Relaxed structures: P42/mnm RuO2(100) on P42/mnm ZnF2(100)

1 cell of RuO2(100) on 1 of ZnF2(100), with [001] along [001]; the film is strained by +4.8% and +0.7% in the plane and −5.1% along its normal. The learned potential PET-MAD placed the film on the substrate, for up to three pairs of terminations. DFT then relaxed up to 6 Å on each side of the interface, with the rest of the substrate held and the rest of the film rigid, and the same atoms of each slab alone.

The slab of P42/mnm ZnF2(100) alone (16 F and 8 Zn atoms), relaxed in r2SCAN+rVV10:
24
Lattice="3.132 0 0 0 4.683 0 0 0 32" pbc="T T F"
F 3.129 1.725 6.792
Zn 1.564 2.306 7.766
F 3.131 3.37 8.642
F 1.568 0.973 9.256
Zn 0.001 0.006 10.141
F 1.568 3.748 11.044
F 0 1.41 11.579
Zn 1.566 2.341 12.485
F 0 3.265 13.409
F 1.566 0.924 13.903
Zn 0 0 14.827
F 1.566 3.76 15.75
F 0 1.418 16.245
Zn 1.566 2.341 17.168
F 0 3.265 18.092
F 1.566 0.924 18.586
Zn 0 0 19.51
F 1.566 3.747 20.414
F 0 1.401 20.948
Zn 1.566 2.344 21.848
F 0 3.322 22.727
F 1.566 1.045 23.357
Zn 0 4.64 24.215
F 1.566 4.066 25.19
